Relaxed surfaces of La5Nd2O10 (R-3m)

Miller indices refer to the conventional cell with roughly a = 3.9 Å, c = 64.5 Å. A slab's termination, or an adsorbate's site, needn't be the most stable one. Unless it was free, the lattice is the bulk crystal's, which may come from another functional.

A (0 1 -1 11) slab (20 La, 8 Nd and 40 O atoms), relaxed in r2SCAN:
68
Lattice="3.8706 0 0 1.9353 24.6925 0 0 0 26.4975" pbc="T T F"
O 3.871 3.256 7.886
O 1.935 10.244 7.891
O 3.871 17.216 8.102
La 1.935 2.196 8.46
La 3.871 9.146 8.508
Nd 1.935 16.135 8.699
O 1.935 7.025 8.962
O 3.871 14.091 9.027
Nd 3.871 5.339 9.109
La 1.935 12.357 9.082
O 1.935 24.445 9.097
La 3.871 22.951 9.17
La 3.871 19.274 9.259
O 1.935 21.305 9.496
O 1.935 4.175 9.69
O 3.871 11.179 9.722
O 1.935 18.187 9.863
O 1.935 1.651 10.755
O 3.871 8.625 10.811
O 1.935 15.558 10.902
La 3.871 0.466 11.452
O 3.871 5.514 11.505
La 1.935 7.443 11.459
Nd 3.871 14.419 11.52
O 3.871 23.205 11.507
O 1.935 12.526 11.585
O 3.871 19.515 11.809
Nd 1.935 3.703 11.93
La 3.871 10.74 11.996
La 1.935 21.275 11.962
La 1.935 17.691 12.172
O 3.871 2.687 12.724
O 1.935 9.613 12.768
O 3.871 16.466 12.796
O 1.935 6.737 13.729
O 1.935 24.576 13.701
O 3.871 13.663 13.773
La 3.871 23.351 14.326
La 3.871 5.61 14.501
La 3.871 19.768 14.535
Nd 1.935 12.647 14.567
O 1.935 21.527 14.688
O 1.935 3.824 14.912
Nd 3.871 1.931 14.978
La 1.935 8.906 15.038
O 3.871 10.836 14.992
La 3.871 15.884 15.045
O 1.935 17.837 14.99
O 1.935 0.792 15.595
O 3.871 7.724 15.687
O 1.935 14.699 15.743
O 3.871 22.856 16.634
O 3.871 5.171 16.776
O 1.935 12.175 16.808
O 3.871 19.737 17.001
La 1.935 21.769 17.239
La 1.935 18.091 17.328
La 1.935 3.993 17.415
Nd 3.871 11.011 17.388
O 3.871 16.597 17.401
O 3.871 2.259 17.47
O 1.935 9.325 17.536
Nd 1.935 0.215 17.799
La 3.871 7.204 17.99
La 1.935 14.154 18.038
O 1.935 23.826 18.396
O 1.935 6.106 18.606
O 3.871 13.094 18.611

A (0001) slab (5 La, 2 Nd and 10 O atoms), relaxed in r2SCAN with the first 10 atoms held:
17
Lattice="3.8706 0 0 -1.9353 3.3521 0 0 0 35.4455" pbc="T T F"
La 0 0 12.202
O 1.935 1.117 12.901
O 0 0 14.663
Nd 1.935 1.117 15.303
O 0 2.235 16.797
La 0 0 18.328
O 1.935 1.117 19.016
O 0 0 20.811
La 1.935 1.117 21.499
O 0 2.235 23.03
O 0 0 8.467
La 1.935 1.117 9.119
O 0 2.235 10.669
Nd 0 0 24.52
O 1.935 1.117 25.162
O 0 0 26.943
La 1.935 1.117 27.585

A (10-17) slab (20 La, 8 Nd and 40 O atoms), relaxed in r2SCAN with the first 26 atoms held:
68
Lattice="3.8706 0 0 -1.9353 22.7997 0 0 0 29.2698" pbc="T T F"
O 0 6.66 12.238
O 1.935 9.048 12.555
O 0 11.515 12.844
La 1.935 20.752 13.039
La 1.935 1.15 13.061
La 0 4.348 13.082
O 1.935 13.585 13.277
O 0 16.052 13.566
O 1.935 18.44 13.883
Nd 0 8.028 14.117
La 1.935 11.252 14.129
O 0 20.478 14.328
O 0 0.232 14.585
O 1.935 3.218 14.684
O 0 5.771 14.941
La 1.935 14.998 15.14
Nd 0 18.222 15.153
O 1.935 7.81 15.386
O 0 10.197 15.704
O 1.935 12.665 15.992
La 0 2.3 16.209
La 1.935 5.498 16.231
La 0 21.902 16.188
O 0 14.735 16.426
O 1.935 17.202 16.714
O 0 19.59 17.032
Nd 0 6.593 8.068
O 0 4.23 8.416
O 1.935 6.085 9.007
La 1.935 13.35 9.032
O 1.935 1.215 9.348
La 1.935 3.659 9.431
La 0 19.452 9.49
O 1.935 11.076 9.595
O 1.935 20.675 9.577
O 0 8.103 9.775
La 0 0.224 10.023
O 0 12.913 9.977
La 0 10.384 10.638
O 1.935 14.978 10.813
Nd 1.935 7.159 11.088
O 0 18.274 11.311
O 1.935 4.464 11.72
O 0 22.002 11.797
O 0 1.837 11.934
Nd 1.935 17.001 12.014
La 0 13.905 12.098
La 0 12.344 17.171
O 1.935 1.613 17.336
Nd 1.935 9.249 17.256
O 0 4.247 17.473
O 1.935 21.785 17.55
O 0 7.976 17.958
Nd 1.935 19.09 18.182
O 1.935 11.271 18.457
La 0 15.865 18.632
La 1.935 3.226 19.247
O 0 13.336 19.293
O 0 18.147 19.495
O 1.935 5.575 19.692
O 1.935 15.174 19.675
La 0 6.798 19.78
La 1.935 22.591 19.838
O 0 2.235 19.922
La 1.935 12.899 20.238
O 1.935 20.165 20.263
O 0 22.02 20.854
Nd 0 19.657 21.202

A (10-17) slab (30 La, 12 Nd and 60 O atoms), relaxed in r2SCAN with the first 26 atoms held:
102
Lattice="3.8706 0 0 -1.9353 22.7997 0 0 0 35.5671" pbc="T T F"
O 1.935 7.81 15.386
O 0 10.197 15.704
O 1.935 12.665 15.992
La 0 2.3 16.209
La 1.935 5.498 16.231
La 0 21.902 16.188
O 0 14.735 16.426
O 1.935 17.202 16.714
O 0 19.59 17.032
Nd 1.935 9.178 17.266
La 0 12.402 17.278
O 1.935 21.628 17.477
O 1.935 1.382 17.734
O 0 4.368 17.833
O 1.935 6.921 18.09
La 0 16.147 18.289
Nd 1.935 19.372 18.301
O 0 8.96 18.535
O 1.935 11.347 18.853
O 0 13.815 19.141
La 0 0.252 19.336
La 1.935 3.45 19.358
La 0 6.647 19.38
O 1.935 15.885 19.575
O 0 18.352 19.863
O 1.935 20.74 20.181
Nd 0 6.782 8.022
O 0 4.425 8.229
O 1.935 6.263 8.949
La 1.935 13.553 9.01
La 1.935 3.807 9.234
O 1.935 1.387 9.361
O 1.935 11.232 9.434
La 0 19.615 9.524
O 1.935 20.812 9.616
O 0 8.202 9.825
O 0 13.071 9.943
La 0 0.384 10.116
La 0 10.52 10.451
O 1.935 15.021 10.9
Nd 1.935 7.211 11.106
O 0 18.571 11.442
O 1.935 4.63 11.505
O 0 22.074 11.747
O 0 1.915 12.037
Nd 1.935 17.084 11.995
La 0 13.952 12.126
O 0 6.66 12.307
O 0 11.552 12.63
O 1.935 9.057 12.671
La 0 4.417 12.89
La 1.935 20.653 12.889
La 1.935 1.18 13.207
O 1.935 13.565 13.413
O 0 16.16 13.438
O 1.935 18.496 13.861
La 1.935 11.232 14.007
Nd 0 8.069 14.127
O 0 20.528 14.26
O 0 0.255 14.679
O 1.935 3.169 14.677
O 0 5.681 14.92
Nd 0 18.271 15.119
La 1.935 14.983 15.201
Nd 0 10.278 20.448
La 1.935 13.566 20.366
O 1.935 0.069 20.647
O 0 2.58 20.89
O 1.935 5.495 20.888
O 0 8.021 21.307
Nd 0 20.481 21.441
La 1.935 17.317 21.56
O 1.935 10.053 21.706
O 0 12.389 22.129
O 1.935 14.984 22.154
La 0 4.57 22.36
La 1.935 1.332 22.678
La 1.935 7.896 22.678
O 0 16.997 22.937
O 1.935 19.492 22.897
O 0 21.889 23.26
La 0 14.597 23.441
O 1.935 3.834 23.53
Nd 1.935 11.466 23.572
O 0 6.476 23.82
O 0 1.12 24.062
O 0 9.979 24.125
Nd 1.935 21.338 24.461
O 1.935 13.529 24.668
La 0 18.029 25.116
La 1.935 5.365 25.451
O 0 15.479 25.624
O 0 20.347 25.742
O 1.935 7.737 25.951
La 0 8.935 26.043
O 1.935 17.318 26.133
O 0 4.362 26.206
La 0 1.942 26.333
La 1.935 14.997 26.557
O 1.935 22.286 26.618
O 1.935 1.325 27.338
Nd 0 21.768 27.545

A (10-11) slab (20 La, 8 Nd and 40 O atoms), relaxed in r2SCAN with the first 26 atoms held:
68
Lattice="3.8706 0 0 -1.9353 21.4453 0 0 0 28.7053" pbc="T T F"
La 1.935 12.452 12.038
O 1.935 9.972 12.168
Nd 1.935 6.264 12.361
O 1.935 3.865 12.486
La 1.935 0.175 12.679
O 0 17.929 12.871
Nd 0 15.53 12.997
O 0 11.823 13.19
La 0 9.343 13.319
O 0 5.683 13.51
La 0 3.225 13.639
O 1.935 20.295 13.867
O 1.935 14.097 14.19
O 1.935 7.872 14.515
O 1.935 1.675 14.838
La 0 18.744 15.067
O 0 16.286 15.195
La 0 12.626 15.386
O 0 10.146 15.515
Nd 0 6.439 15.709
O 0 4.04 15.834
La 0 0.349 16.026
O 1.935 18.104 16.219
Nd 1.935 15.705 16.344
O 1.935 11.998 16.538
La 1.935 9.518 16.667
La 0 17.572 7.969
La 0 12.369 8.247
O 1.935 7.499 8.413
O 0 15.407 8.471
O 0 3.883 9.026
Nd 0 6.244 9.049
O 1.935 1.018 9.057
O 0 10.427 9.168
O 1.935 12.804 9.3
O 1.935 17.56 9.261
La 1.935 21.415 9.369
Nd 1.935 15.119 9.831
La 1.935 9.168 9.853
La 1.935 3.256 10.045
O 1.935 5.543 10.259
O 0 20.101 10.876
O 0 7.732 11.102
O 0 13.997 11.17
La 1.935 18.496 11.633
O 0 1.215 11.723
O 1.935 16.173 11.839
O 1.935 5.796 16.867
O 0 20.754 16.982
La 1.935 3.473 17.072
O 0 7.973 17.535
O 0 14.237 17.604
O 0 1.868 17.829
O 1.935 16.427 18.446
La 1.935 18.713 18.661
Nd 1.935 6.85 18.874
La 1.935 12.801 18.853
La 1.935 0.554 19.336
O 1.935 4.409 19.444
O 1.935 9.165 19.405
O 0 11.542 19.537
O 1.935 20.951 19.648
Nd 0 15.725 19.657
O 0 18.086 19.679
O 0 6.562 20.234
O 1.935 14.47 20.292
La 0 9.601 20.459
La 0 4.397 20.736

A (1 0 -1 10) slab (20 La, 8 Nd and 40 O atoms), relaxed in r2SCAN:
68
Lattice="3.8706 0 0 0 24.1557 0 0 0 27.9745" pbc="T T F"
O 0 4.874 8.033
La 1.935 3.824 8.297
O 0 8.346 8.614
O 1.935 1.473 8.712
O 0 15.969 8.719
O 1.935 11.88 8.786
La 0 10.456 9.164
La 0 13.764 9.461
La 0 0.551 9.552
Nd 1.935 7.255 9.572
Nd 1.935 16.814 9.655
La 1.935 21.16 9.963
O 1.935 4.8 10.425
O 1.935 14.59 10.529
O 1.935 18.933 10.78
O 0 6.878 10.966
O 1.935 9.3 10.976
O 0 11.969 11.125
O 0 21.035 11.22
O 1.935 23.585 11.29
O 0 2.105 11.425
O 0 16.662 11.563
La 0 4.697 11.753
La 1.935 11.516 12.29
Nd 0 18.866 12.269
Nd 0 8.38 12.642
La 1.935 1.49 12.658
La 1.935 15.6 12.839
La 0 22.612 12.97
O 1.935 3.71 13.677
O 0 6.164 13.686
O 1.935 13.374 13.662
O 1.935 8.341 13.926
O 0 10.752 14.02
O 1.935 18.055 13.955
O 0 20.466 14.048
O 0 0.942 14.297
O 0 15.433 14.313
O 1.935 22.643 14.288
La 1.935 6.195 15.004
La 0 13.208 15.136
La 0 3.162 15.317
Nd 1.935 20.427 15.332
Nd 1.935 9.942 15.705
La 0 17.291 15.685
La 1.935 24.111 16.222
O 1.935 12.146 16.412
O 1.935 2.547 16.55
O 0 5.222 16.685
O 1.935 7.773 16.755
O 1.935 16.838 16.849
O 0 19.507 16.999
O 1.935 21.929 17.008
O 0 9.874 17.195
O 0 14.217 17.446
O 0 24.007 17.549
La 0 7.648 18.012
Nd 0 11.993 18.32
La 1.935 4.1 18.423
Nd 0 21.552 18.402
La 1.935 15.044 18.514
La 1.935 18.351 18.811
O 0 16.928 19.189
O 0 3.178 19.262
O 1.935 12.839 19.256
O 1.935 20.462 19.361
La 0 0.828 19.678
O 1.935 23.933 19.942

A (01-18) slab (20 La, 8 Nd and 40 O atoms), relaxed in r2SCAN with the first 28 atoms held:
68
Lattice="3.8706 0 0 0 23.2068 0 0 0 28.5511" pbc="T T F"
O 1.935 16.333 11.908
O 1.935 5.18 12.096
Nd 1.935 11.124 12.155
La 0 14.416 12.319
O 0 9.315 12.611
O 0 21.453 12.834
La 0 4.115 12.862
La 1.935 7.472 13.053
O 1.935 13.341 13.081
O 1.935 2.272 13.304
La 1.935 20.377 13.596
Nd 0 0.463 13.76
O 0 6.407 13.819
O 0 18.46 14.007
O 1.935 10.854 14.464
La 1.935 16.751 14.504
O 1.935 22.648 14.544
O 0 15.042 15.002
O 0 3.889 15.19
Nd 0 9.832 15.249
La 1.935 13.125 15.413
O 1.935 8.024 15.705
O 1.935 20.161 15.928
La 1.935 2.824 15.956
La 0 6.181 16.146
O 0 12.049 16.174
O 0 0.981 16.397
La 0 19.086 16.69
O 1.935 13.39 8.326
La 1.935 19.176 8.574
O 0 20.36 8.555
O 0 6.593 9.028
Nd 0 12.389 9.102
La 1.935 15.551 9.117
O 0 17.428 9.227
O 1.935 10.479 9.668
La 1.935 5.503 9.762
O 1.935 23.004 9.785
La 0 8.753 9.953
O 0 14.591 9.976
O 0 3.568 10.35
La 0 21.92 10.38
Nd 1.935 1.874 10.77
O 1.935 7.7 10.754
O 1.935 19.495 10.958
O 0 12.154 11.361
O 0 0.872 11.531
La 0 17.956 11.543
Nd 1.935 22.386 16.845
O 1.935 5.092 16.967
O 1.935 17.233 17.248
O 0 9.571 17.517
La 0 15.463 17.472
O 1.935 13.965 17.715
O 0 21.358 17.66
O 1.935 2.602 18.278
Nd 1.935 8.525 18.251
La 0 11.732 18.514
O 0 6.864 18.63
La 0 1.564 19.051
O 0 18.94 19.087
O 1.935 10.694 19.194
La 1.935 4.814 19.261
O 1.935 23.035 19.355
La 1.935 18.048 19.891
Nd 0 21.179 19.916
O 0 3.747 19.984
O 1.935 20.169 20.708

A (10-14) slab (20 La, 8 Nd and 40 O atoms), relaxed in r2SCAN with the first 27 atoms held:
68
Lattice="3.8706 0 0 0 21.8776 0 0 0 29.5056" pbc="T T F"
La 0 0 12.478
O 1.935 5.571 12.457
O 1.935 16.307 12.499
La 1.935 3.161 12.96
O 0 7.888 13.115
La 1.935 12.719 13.248
O 0 18.26 13.233
Nd 0 15.908 13.724
O 1.935 10.288 13.755
O 1.935 20.75 13.855
O 0 1.813 14.383
Nd 1.935 6.654 14.514
O 0 12.274 14.482
O 1.935 4.302 15.005
La 0 9.843 14.99
O 1.935 14.674 15.123
La 0 19.401 15.278
O 0 6.256 15.738
La 1.935 0.685 15.76
O 0 16.991 15.781
La 0 3.846 16.241
O 1.935 8.573 16.396
La 0 13.404 16.529
O 1.935 18.945 16.515
O 0 10.973 17.037
Nd 1.935 16.593 17.005
O 0 21.434 17.136
O 1.935 3.767 8.249
Nd 1.935 6.166 8.266
La 0 17.377 8.541
O 0 0.634 8.833
O 0 5.501 9.1
La 0 3.014 9.162
O 0 15.288 9.232
La 1.935 21.402 9.33
La 0 11.893 9.458
O 1.935 17.46 9.797
O 1.935 12.689 10.202
O 1.935 7.262 10.261
Nd 1.935 15.031 10.601
O 0 20.176 10.844
O 0 10.315 10.972
Nd 0 6.045 11.34
O 1.935 0.861 11.418
O 0 3.566 11.552
La 1.935 9.134 11.677
La 1.935 18.633 11.968
O 0 14.057 12.092
O 1.935 2.413 17.158
Nd 0 7.478 17.805
O 1.935 12.901 17.826
La 1.935 10.526 18.208
O 0 15.339 18.323
O 1.935 6.188 18.385
La 1.935 19.865 18.895
La 0 1.219 18.964
O 1.935 17.6 18.972
O 0 3.676 19.291
O 0 9.227 19.274
O 1.935 0.459 19.707
La 1.935 4.679 19.917
O 0 19.365 19.974
La 1.935 13.771 20.158
Nd 0 16.944 20.187
O 1.935 11.039 20.473
O 1.935 15.793 21.03
O 0 12.806 21.129
La 0 10.587 21.352

A (10-14) slab (30 La, 12 Nd and 60 O atoms), relaxed in r2SCAN with the first 27 atoms held:
102
Lattice="3.8706 0 0 0 21.8776 0 0 0 36.0684" pbc="T T F"
O 0 6.256 15.738
La 1.935 0.685 15.76
O 0 16.991 15.781
La 0 3.846 16.241
O 1.935 8.573 16.396
La 0 13.404 16.529
O 1.935 18.945 16.515
O 0 10.973 17.037
Nd 1.935 16.593 17.005
O 0 21.434 17.136
O 1.935 2.498 17.664
Nd 0 7.339 17.795
O 1.935 12.959 17.764
O 0 4.987 18.286
La 1.935 10.528 18.271
O 0 15.359 18.404
La 1.935 20.086 18.559
La 0 1.37 19.041
O 1.935 6.941 19.02
O 1.935 17.676 19.062
La 1.935 4.531 19.523
O 0 9.258 19.678
La 1.935 14.089 19.811
O 0 19.63 19.796
O 1.935 11.658 20.318
Nd 0 17.278 20.287
O 1.935 0.242 20.418
O 1.935 4.045 8.054
Nd 1.935 6.427 8.283
La 0 17.63 8.563
O 0 0.854 8.892
La 0 3.249 8.947
O 0 5.713 9.079
O 0 15.528 9.215
La 0 11.889 9.372
La 1.935 21.609 9.459
O 1.935 17.641 9.781
O 1.935 12.851 9.929
O 1.935 7.282 10.377
Nd 1.935 15.15 10.504
O 0 20.251 10.817
O 0 10.471 11.026
O 0 3.661 11.357
Nd 0 6.083 11.379
O 1.935 0.875 11.553
La 1.935 9.207 11.663
La 1.935 18.75 11.954
O 0 14.113 12.082
O 1.935 16.407 12.437
O 1.935 5.511 12.576
La 0 0.005 12.66
La 1.935 3.183 12.803
O 0 7.947 13.077
La 1.935 12.788 13.209
O 0 18.331 13.206
O 1.935 10.37 13.68
Nd 0 15.956 13.688
O 1.935 20.728 13.922
O 0 1.884 14.255
O 0 12.281 14.466
Nd 1.935 6.635 14.568
La 0 9.895 14.944
O 1.935 4.253 15
O 1.935 14.62 15.004
La 0 19.405 15.306
O 0 3.083 20.788
O 0 13.635 21.043
Nd 1.935 7.963 21.096
La 0 11.25 21.492
O 1.935 5.574 21.605
O 1.935 15.989 21.736
La 0 20.686 22.002
La 1.935 1.995 22.247
O 0 7.508 22.259
O 0 18.419 22.267
La 0 5.277 22.99
O 1.935 9.742 23.027
O 0 1.217 23.301
La 0 14.699 23.333
O 1.935 20.436 23.289
O 0 12.289 23.502
Nd 1.935 17.836 23.53
O 1.935 3.746 23.844
Nd 0 8.636 24.291
O 0 16.703 24.582
O 1.935 7.098 24.657
La 1.935 11.718 24.742
O 1.935 14.105 24.756
La 0 2.508 25.408
O 1.935 18.662 25.601
O 0 10.411 25.691
La 1.935 20.93 25.797
O 1.935 1.533 26.061
O 0 4.83 26.148
La 1.935 5.954 26.519
Nd 0 17.859 26.685
O 0 20.306 26.786
O 1.935 11.881 27.098
La 1.935 14.466 27.264
O 1.935 16.652 27.549
La 0 11.195 27.893
O 0 13.519 28.134
